Relaxed structures from a DFT study of Na on Sc's site in ScAl7N8 (Cm)

They can include metastable forms and reference structures, such as a clean host or a free molecule. Learned potentials proposed many of the starting structures, and made any amorphous part.

A periodic cell (Al28N32NaSc3, charge +3, net moment 1 μB), relaxed in DD-RSH-CAM:
64
Lattice="-5.0116 6.3218 5.4805 5.0116 6.3218 -5.4805 -5.0257 6.3218 -5.484" pbc="T T T"
Al 0.075 11.158 -8.22
N -0.635 9.586 -7.487
Al -2.493 9.543 -7.348
Al -2.451 12.644 -7.297
N -0.542 12.644 -7.261
Al -2.492 15.745 -7.348
Sc -0.02 9.46 -5.55
Al -4.913 9.373 -5.541
N 2.082 9.404 -5.48
N -3.006 9.473 -5.492
N -2.976 12.644 -5.483
N -3.006 15.815 -5.492
Al -4.913 15.915 -5.541
Al -0.049 6.322 -5.367
N -3.324 6.322 -5.293
N -5.456 7.644 -4.608
Al 2.536 7.838 -4.555
N -5.587 10.85 -4.597
Al -2.473 11.091 -4.55
Al -2.473 14.197 -4.55
N -5.587 14.438 -4.597
N -5.456 17.644 -4.608
N -4.635 6.322 -4.544
N -0.653 7.818 -4.513
Al -2.516 7.927 -4.483
N -0.57 11.138 -4.52
Al 0.173 10.918 -2.887
Al 0.019 4.778 -2.751
N 1.934 4.778 -2.765
Al 0.019 7.866 -2.751
N 1.934 7.866 -2.764
Al -5.071 10.894 -2.844
N -3.149 11.041 -2.756
N -3.149 14.247 -2.756
Al -5.071 14.394 -2.844
N -3.056 4.706 -2.684
Al -4.937 7.808 -2.74
N -3.056 7.938 -2.683
N -5.647 9.38 -2.006
N -0.506 3.112 -1.861
N -0.601 6.322 -1.926
N -0.506 9.533 -1.861
Al -7.559 12.644 -1.868
Al -3.386 12.644 -1.883
Al -2.436 3.124 -1.829
Al -2.479 6.322 -1.839
Al -2.435 9.52 -1.829
N -5.481 12.644 -1.844
Na -0.881 12.644 -0.909
Sc -5.032 9.506 -0.07
Al -4.958 6.322 0.025
N -2.989 6.322 0.021
Sc -0.015 6.322 0.008
N -2.929 9.562 0.001
N -3.129 12.644 -0.025
Al -2.424 4.682 0.872
Al -2.424 7.962 0.872
Al -2.475 11.128 0.926
N -5.582 7.828 0.961
Al -7.527 11.039 0.998
N -5.664 11.148 0.968
Al -4.839 8.048 2.594
N -2.994 4.73 2.726
N -2.994 7.915 2.726

A periodic cell (Al28N32NaSc3, charge -1, net moment 1 μB), relaxed in DD-RSH-CAM:
64
Lattice="-5.0116 6.3218 5.4805 5.0116 6.3218 -5.4805 -5.0257 6.3218 -5.484" pbc="T T T"
Al 0.009 11.047 -8.25
N -0.631 9.475 -7.398
Al -2.509 9.494 -7.322
Al -2.435 12.643 -7.303
N -0.527 12.643 -7.289
N 1.937 6.321 -5.466
N -3.032 9.486 -5.469
Sc -0.006 9.485 -5.478
N 2.05 9.488 -5.49
Sc -5.016 12.643 -5.491
N -2.945 12.643 -5.468
N -3.032 15.8 -5.469
Al -0.037 6.322 -5.445
Al -5.001 9.456 -5.431
Al -5.001 15.83 -5.431
N -0.575 7.836 -4.481
Al -2.478 7.865 -4.55
Al 2.582 7.905 -4.542
N -5.636 8.059 -4.463
N -5.602 10.992 -4.507
Al -2.471 11.068 -4.533
N -0.585 11.157 -4.473
Al -2.471 14.219 -4.534
N -5.602 14.294 -4.507
N -5.636 17.227 -4.463
Al -5.002 7.917 -2.769
N -3.082 4.731 -2.725
Al 0.029 4.765 -2.733
N 1.932 4.763 -2.711
N -3.083 7.911 -2.725
Al 0.029 7.877 -2.732
N 1.931 7.88 -2.711
Al -4.999 11.03 -2.749
N -3.092 11.042 -2.728
Al 0.06 11.027 -2.733
N -3.092 14.245 -2.729
Al -4.999 14.256 -2.748
N -0.703 12.644 -2.099
N -0.633 6.321 -1.932
N -5.643 9.489 -1.918
N -5.507 12.643 -1.857
Al -2.447 3.17 -1.828
N -0.525 3.164 -1.819
Al -2.521 6.321 -1.846
Al -7.522 9.471 -1.842
Al -2.447 9.472 -1.828
N -0.525 9.479 -1.819
Al -7.431 12.643 -1.804
Al -2.61 12.644 -1.821
Al -4.982 6.321 0.034
N -3.032 6.321 0.025
Sc -5.018 9.48 0.003
N -2.962 9.477 -0.009
Na -9.996 12.643 -0.044
N -7.805 12.644 -0.017
Al -2.453 4.717 0.937
Al -2.452 7.925 0.937
Al -7.49 11.1 0.931
Al -2.429 11.06 0.938
N -5.597 7.807 1.007
N -5.587 11.129 0.999
Al -4.951 7.938 2.747
N -3.063 4.752 2.757
N -3.063 7.891 2.756

A periodic cell (Al28N32NaSc3, charge -2), relaxed in DD-RSH-CAM:
64
Lattice="-5.0116 6.3218 5.4805 5.0116 6.3218 -5.4805 -5.0257 6.3218 -5.484" pbc="T T T"
Al 0.007 11.039 -8.246
N -0.635 9.467 -7.395
Al -2.519 9.479 -7.323
Al -2.434 12.644 -7.309
N -0.527 12.643 -7.297
Al -0.038 6.322 -5.452
N 1.928 6.321 -5.467
N -3.041 9.486 -5.466
Sc 0.003 9.475 -5.478
N 2.057 9.488 -5.492
Sc -5.017 12.643 -5.491
N -2.949 12.643 -5.478
N -3.04 15.801 -5.467
Al -5.01 9.449 -5.437
Al -5.009 15.838 -5.436
Al -2.478 7.865 -4.552
N -0.577 7.833 -4.475
Al 2.586 7.897 -4.549
N -5.605 10.995 -4.508
Al -2.462 11.072 -4.535
N -0.582 11.139 -4.513
Al -2.462 14.215 -4.535
N -5.604 14.291 -4.508
N -5.64 8.069 -4.446
N -5.64 17.217 -4.446
Al -5.005 7.925 -2.765
N -3.081 4.729 -2.722
Al 0.031 4.755 -2.731
N 1.934 4.759 -2.71
N -3.082 7.915 -2.722
Al 0.031 7.888 -2.731
N 1.934 7.884 -2.711
Al -4.994 11.043 -2.744
N -3.091 11.036 -2.732
Al 0.012 11.112 -2.718
Al -4.994 14.245 -2.744
N -3.091 14.25 -2.732
N -0.674 12.643 -2.038
N -0.63 6.321 -1.933
N -5.645 9.498 -1.915
N -5.531 12.644 -1.857
Al -2.437 3.163 -1.83
N -0.524 3.163 -1.825
Al -2.518 6.322 -1.849
Al -7.53 9.486 -1.844
Al -2.435 9.48 -1.829
N -0.523 9.48 -1.824
Al -7.461 12.643 -1.808
Al -2.486 12.643 -1.829
Al -4.994 6.322 0.03
N -3.036 6.322 0.015
Sc -5.009 9.49 0.002
N -2.954 9.477 -0.011
Na -9.987 12.643 -0.016
N -7.788 12.644 -0.01
Al -2.46 4.72 0.942
Al -2.459 7.922 0.943
Al -7.49 11.1 0.928
Al -2.425 11.067 0.933
N -5.593 7.826 0.968
N -5.589 11.132 1.005
N -3.075 4.752 2.747
N -3.076 7.891 2.748
Al -5 7.852 2.762

A periodic cell (Al28N32NaSc3, charge -1, net moment 1 μB), relaxed in DD-RSH-CAM:
64
Lattice="-5.0116 6.3218 5.4805 5.0116 6.3218 -5.4805 -5.0257 6.3218 -5.484" pbc="T T T"
Al 0.016 11.025 -8.246
N -0.628 9.461 -7.401
Al -2.506 9.473 -7.341
Al -2.44 12.633 -7.306
N -0.524 12.63 -7.295
Al -2.529 15.803 -7.324
N -2.798 6.336 -5.484
Al -0.037 6.316 -5.463
N 1.935 6.314 -5.471
Na -4.991 6.355 -5.481
Al -4.954 9.509 -5.51
N -3.03 9.48 -5.473
Sc -0.006 9.486 -5.485
N 2.058 9.474 -5.485
Sc -5.023 12.644 -5.485
N -2.957 12.638 -5.481
N -3.033 15.803 -5.471
Al -5.005 15.843 -5.436
Al -2.443 7.865 -4.552
N -0.551 7.833 -4.478
Al 2.46 7.882 -4.549
N -5.601 10.954 -4.515
Al -2.455 11.078 -4.53
N -0.579 11.143 -4.504
Al -2.464 14.213 -4.539
N -5.603 14.297 -4.509
N -5.676 8.137 -4.404
N -5.634 17.238 -4.45
N -3.076 4.72 -2.722
Al 0.037 4.758 -2.745
N 1.937 4.754 -2.715
Al -4.956 7.891 -2.676
N -3.069 7.902 -2.727
Al 0.025 7.887 -2.719
N 1.932 7.878 -2.714
Al -4.984 11.034 -2.75
N -3.086 11.033 -2.731
Al 0.016 11.117 -2.709
Al -4.99 14.237 -2.746
N -3.087 14.245 -2.735
N -5.647 9.467 -1.954
N -0.666 12.655 -2.021
N -0.621 6.315 -1.929
N -5.533 12.628 -1.862
Al -2.438 3.154 -1.835
N -0.52 3.159 -1.834
Al -2.504 6.304 -1.845
Al -2.427 9.481 -1.826
N -0.52 9.482 -1.822
Al -7.466 12.643 -1.81
Al -2.482 12.643 -1.838
Al -4.984 6.317 0.04
N -3.025 6.312 0.014
Sc -5.02 9.494 -0.007
N -2.962 9.475 -0.015
Al -2.465 4.715 0.946
Al -2.458 7.921 0.939
Al -7.495 11.103 0.926
Al -2.425 11.056 0.933
N -5.59 7.828 0.957
N -5.592 11.136 0.995
N -3.071 4.747 2.75
Al -4.991 7.85 2.745
N -3.072 7.888 2.743

A periodic cell (Al28N32NaSc3, net moment 2 μB), relaxed in DD-RSH-CAM:
64
Lattice="-5.0116 6.3218 5.4805 5.0116 6.3218 -5.4805 -5.0257 6.3218 -5.484" pbc="T T T"
Al 0.062 11.057 -8.164
N -0.634 9.494 -7.437
Al -2.521 9.478 -7.342
Al -2.451 12.643 -7.304
N -0.526 12.643 -7.304
Na -5.022 6.321 -5.451
N -2.833 6.321 -5.474
Al -0.032 6.322 -5.468
N 1.953 6.322 -5.467
Al -4.949 9.509 -5.503
N -3.021 9.478 -5.476
Sc -0.021 9.486 -5.489
N 2.043 9.483 -5.489
Sc -5.028 12.644 -5.479
N -2.962 12.643 -5.481
Al -4.949 15.777 -5.503
N -3.021 15.809 -5.476
Al -2.451 7.862 -4.552
N -0.558 7.829 -4.487
Al 2.464 7.904 -4.549
N -5.603 10.956 -4.514
Al -2.459 11.08 -4.534
N -0.58 11.147 -4.508
Al -2.459 14.207 -4.534
N -5.603 14.331 -4.513
N -5.67 8.128 -4.413
N -5.67 17.158 -4.412
N -3.066 4.733 -2.726
Al 0.027 4.759 -2.731
N 1.932 4.76 -2.72
Al -4.95 7.907 -2.683
N -3.066 7.91 -2.726
Al 0.027 7.884 -2.731
N 1.932 7.883 -2.72
Al -4.987 11.043 -2.748
N -3.087 11.039 -2.733
Al 0.022 11.114 -2.718
Al -4.987 14.244 -2.747
N -3.086 14.248 -2.733
N -5.645 9.471 -1.956
N -0.66 12.643 -1.998
N -0.616 6.321 -1.924
Al -7.532 9.486 -1.861
N -5.54 12.643 -1.856
Al -2.434 3.153 -1.829
N -0.521 3.161 -1.825
Al -2.494 6.322 -1.84
Al -2.434 9.489 -1.829
N -0.521 9.482 -1.825
Al -7.476 12.643 -1.808
Al -2.483 12.643 -1.845
Al -4.978 6.321 0.046
N -3.021 6.322 0.014
Sc -5.033 9.479 -0.008
N -2.969 9.482 -0.009
Al -2.467 4.72 0.946
Al -2.467 7.923 0.946
Al -7.463 11.102 0.929
Al -2.548 11.061 0.931
N -5.591 7.817 0.972
N -5.569 11.136 0.993
N -3.073 4.751 2.749
N -3.073 7.891 2.749
Al -4.99 7.851 2.762

A periodic cell (Al28N32NaSc3, charge +2), relaxed in DD-RSH-CAM:
64
Lattice="-5.0116 6.3218 5.4805 5.0116 6.3218 -5.4805 -5.0257 6.3218 -5.484" pbc="T T T"
N -1.016 12.01 -9.528
N -1.023 13.271 -9.521
Al 0.057 11.164 -8.043
N -0.611 9.54 -7.492
Al -2.48 9.481 -7.396
Al -2.454 12.643 -7.222
N -0.51 12.642 -7.063
Al -4.807 9.746 -5.697
Al -4.811 15.561 -5.693
N 2.094 9.421 -5.478
N -2.999 9.465 -5.502
Sc 0.004 9.504 -5.521
N -2.999 15.822 -5.502
N -3.031 12.643 -5.436
Al 2.253 7.784 -4.58
Al -2.393 7.88 -4.546
N -0.521 7.865 -4.497
N -5.584 10.873 -4.541
Al -2.431 11.099 -4.516
N -0.562 11.123 -4.491
Al -2.434 14.191 -4.518
N -5.585 14.425 -4.54
Al 0.027 4.782 -2.754
Al -4.949 11.008 -2.781
Al -4.949 14.282 -2.78
N -3.071 14.265 -2.75
N -3.087 4.748 -2.747
N 1.927 4.779 -2.699
N -3.088 7.895 -2.748
Al 0.028 7.864 -2.75
N 1.927 7.864 -2.696
N -3.072 11.024 -2.75
Al 0.02 11.117 -2.725
Al -4.956 7.8 -2.56
N -5.623 9.426 -2.014
N -5.531 12.645 -2.003
N -0.691 12.645 -2.017
N -0.521 3.169 -1.856
N -0.607 6.322 -1.909
Al -7.492 9.484 -1.915
N -0.523 9.475 -1.855
Al -7.411 12.642 -1.909
Al -2.524 12.644 -1.856
Al -2.436 3.141 -1.839
Al -2.483 6.322 -1.837
Al -2.437 9.504 -1.839
Na -9.692 12.727 -0.22
Al -5.231 12.644 -0.075
N -3.287 12.643 -0.095
N -2.95 6.323 0.039
Sc -5.01 9.466 -0.043
N -2.921 9.545 0.001
N -7.586 12.645 -0.045
Sc -0.079 6.327 0.058
Al -4.921 6.322 0.162
Al -2.45 4.674 0.942
Al -2.451 7.973 0.942
Al -7.413 11.089 0.931
Al -2.754 11.181 0.898
N -5.576 7.844 0.985
N -5.538 11.102 0.982
N -3.067 4.74 2.73
Al -4.994 7.851 2.746
N -3.069 7.903 2.731

A periodic cell (Al28N32NaSc3, charge +1, net moment 3 μB), relaxed in DD-RSH-CAM:
64
Lattice="-5.0116 6.3218 5.4805 5.0116 6.3218 -5.4805 -5.0257 6.3218 -5.484" pbc="T T T"
Al 0.071 11.065 -8.162
N -0.628 9.502 -7.435
Al -2.507 9.489 -7.333
Al -2.446 12.643 -7.3
N -0.52 12.643 -7.29
Al -0.028 6.322 -5.459
N 1.98 6.322 -5.471
Al -4.933 9.516 -5.495
N -3.011 9.484 -5.471
Sc -0.032 9.489 -5.488
N 2.035 9.478 -5.484
Sc -5.025 12.644 -5.473
N -2.957 12.643 -5.476
Al -4.933 15.771 -5.496
N -3.011 15.803 -5.471
Al -2.465 7.857 -4.552
N -0.565 7.826 -4.491
Al 2.467 7.91 -4.537
N -5.602 10.952 -4.512
Al -2.465 11.081 -4.529
N -0.582 11.158 -4.475
Al -2.466 14.205 -4.53
N -5.602 14.335 -4.512
N -5.658 8.126 -4.414
N -5.658 17.16 -4.415
N -3.06 4.731 -2.723
Al 0.026 4.771 -2.733
N 1.933 4.759 -2.717
Al -4.94 7.9 -2.681
N -3.06 7.912 -2.723
Al 0.026 7.872 -2.732
N 1.932 7.883 -2.718
Al -4.997 11.03 -2.75
N -3.093 11.041 -2.728
Al 0.076 11.026 -2.745
N -3.093 14.246 -2.728
Al -4.997 14.256 -2.75
N -0.691 12.644 -2.107
N -5.64 9.463 -1.954
N -0.612 6.321 -1.917
Al -7.519 9.475 -1.853
Al -2.438 3.158 -1.823
N -0.516 3.159 -1.817
Al -2.489 6.321 -1.84
Al -2.438 9.485 -1.823
N -0.516 9.484 -1.818
Al -7.458 12.644 -1.804
N -5.524 12.643 -1.85
Al -2.607 12.644 -1.849
N -3.019 6.321 0.016
Sc -5.043 9.476 -0.007
N -2.975 9.487 -0.004
N -7.905 12.643 -0.007
Na -0.073 12.644 -0.022
Al -4.968 6.322 0.052
Al -2.46 4.718 0.935
Al -2.46 7.924 0.935
Al -7.477 11.108 0.928
Al -2.545 11.055 0.943
N -5.594 7.807 1.005
N -5.577 11.139 0.989
Al -4.936 7.94 2.735
N -3.055 4.748 2.752
N -3.055 7.896 2.752
